Relaxed surfaces of GaLiPd2 (Fm-3m)

Miller indices refer to the conventional cell with roughly a = 6.0 Å. A slab's termination, or an adsorbate's site, needn't be the most stable one. Unless it was free, the lattice is the bulk crystal's, which may come from another functional.

A (110) slab (7 Ga, 7 Li and 14 Pd atoms), relaxed in r2SCAN:
28
Lattice="4.2435 0 0 0 6.0012 0 0 0 27.0104" pbc="T T F"
Li 0 3.001 6.668
Ga 0 0 7.121
Pd 2.122 1.416 7.311
Pd 2.122 4.585 7.311
Li 2.122 0 9.344
Pd 0 1.531 9.267
Ga 2.122 3.001 9.275
Pd 0 4.47 9.267
Ga 0 0 11.351
Pd 2.122 1.508 11.405
Li 0 3.001 11.395
Pd 2.122 4.493 11.405
Li 2.122 0 13.505
Pd 0 1.487 13.505
Ga 2.122 3.001 13.505
Pd 0 4.514 13.505
Pd 2.122 1.508 15.606
Li 0 3.001 15.615
Pd 2.122 4.493 15.606
Ga 0 0 15.659
Li 2.122 0 17.666
Pd 0 1.531 17.744
Ga 2.122 3.001 17.736
Pd 0 4.47 17.744
Pd 2.122 1.416 19.7
Pd 2.122 4.585 19.7
Ga 0 0 19.889
Li 0 3.001 20.342

A (111) slab (5 Ga, 5 Li and 10 Pd atoms), relaxed in r2SCAN with the first 10 atoms held:
20
Lattice="4.2435 0 0 -2.1217 3.675 0 0 0 30.7377" pbc="T T F"
Pd 0 0 11.471
Ga 0 2.45 12.337
Pd 2.122 1.225 13.203
Li 0 0 14.07
Pd 0 2.45 14.936
Ga 2.122 1.225 15.802
Pd 0 0 16.668
Li 0 2.45 17.534
Pd 2.122 1.225 18.401
Ga 0 0 19.267
Li 0 2.45 7.065
Pd 2.122 1.225 8.247
Ga 0 0 8.807
Pd 0 2.45 9.735
Li 2.122 1.225 10.677
Pd 0 2.45 20.103
Li 2.122 1.225 20.96
Pd 0 0 21.867
Ga 0 2.45 22.763
Pd 2.122 1.225 23.358

A (331) slab (16 Ga, 16 Li and 32 Pd atoms), relaxed in r2SCAN:
64
Lattice="4.2435 0 0 0 18.4969 0 0 0 25.2941" pbc="T T F"
Li 0 2.908 7.033
Pd 2.122 1.309 7.741
Pd 0 10.547 7.732
Ga 0 18.424 7.801
Ga 2.122 9.189 7.862
Li 2.122 6.193 8.019
Li 0 15.442 8.013
Pd 0 7.798 8.325
Pd 2.122 17.076 8.304
Pd 0 4.839 8.995
Pd 2.122 14.049 9.003
Ga 2.122 3.44 9.11
Ga 0 12.645 9.121
Pd 0 1.984 9.537
Pd 2.122 11.221 9.549
Li 2.122 0.468 9.991
Li 0 9.714 9.979
Pd 0 17.473 10.239
Pd 2.122 8.216 10.281
Ga 0 6.791 10.605
Ga 2.122 16.032 10.568
Pd 2.122 5.343 10.912
Pd 0 14.588 10.89
Li 0 3.884 11.322
Li 2.122 13.13 11.305
Pd 2.122 2.448 11.6
Pd 0 11.683 11.619
Ga 0 0.955 11.937
Ga 2.122 10.207 11.947
Pd 0 8.751 12.33
Pd 2.122 17.99 12.305
Li 0 16.553 12.628
Li 2.122 7.299 12.667
Pd 0 5.861 12.989
Pd 2.122 15.101 12.964
Ga 0 13.644 13.347
Ga 2.122 4.399 13.357
Pd 0 2.906 13.694
Pd 2.122 12.168 13.675
Li 2.122 1.47 13.972
Li 0 10.722 13.989
Pd 0 0.011 14.383
Pd 2.122 9.264 14.404
Ga 0 7.819 14.726
Ga 2.122 17.06 14.689
Pd 0 15.635 15.013
Pd 2.122 6.378 15.055
Li 0 4.886 15.303
Li 2.122 14.137 15.315
Pd 0 12.631 15.745
Pd 2.122 3.37 15.757
Ga 0 1.915 16.184
Ga 2.122 11.206 16.173
Pd 2.122 0.515 16.3
Pd 0 9.803 16.291
Pd 0 6.775 16.99
Pd 2.122 16.054 16.969
Li 2.122 8.409 17.281
Li 0 17.658 17.276
Ga 0 14.662 17.432
Ga 2.122 5.427 17.493
Pd 0 4.045 17.553
Pd 2.122 13.304 17.563
Li 2.122 2.446 18.261

A (221) slab (11 Ga, 11 Li and 22 Pd atoms), relaxed in r2SCAN:
44
Lattice="4.2435 0 0 0 12.7304 0 0 0 25.2822" pbc="T T F"
Pd 2.122 1.275 7.41
Li 2.122 6.384 7.525
Ga 0 12.673 7.683
Li 0 9.716 8.152
Pd 2.122 11.334 8.283
Pd 0 4.839 8.398
Ga 2.122 3.49 8.599
Pd 0 2.111 9.159
Pd 2.122 8.484 9.254
Ga 0 7.1 9.526
Li 2.122 0.686 9.731
Pd 2.122 5.68 10.105
Pd 0 11.962 10.188
Li 0 4.218 10.739
Ga 2.122 10.589 10.663
Pd 0 9.185 11.119
Pd 2.122 2.824 11.17
Ga 0 1.396 11.645
Li 2.122 7.777 11.653
Pd 0 6.381 12.091
Pd 2.122 12.722 12.16
Ga 2.122 4.951 12.641
Li 0 11.316 12.641
Pd 2.122 9.91 13.123
Pd 0 3.52 13.191
Li 2.122 2.124 13.629
Ga 0 8.506 13.637
Pd 2.122 7.077 14.112
Pd 0 0.716 14.163
Li 0 5.683 14.544
Ga 2.122 12.043 14.62
Pd 0 10.67 15.094
Pd 2.122 4.222 15.178
Li 2.122 9.216 15.552
Ga 0 2.802 15.756
Pd 2.122 1.417 16.028
Pd 0 7.79 16.123
Ga 2.122 6.412 16.683
Pd 0 5.063 16.884
Pd 2.122 11.298 16.999
Li 0 0.185 17.13
Ga 0 9.959 17.599
Li 2.122 3.517 17.757
Pd 2.122 8.627 17.872
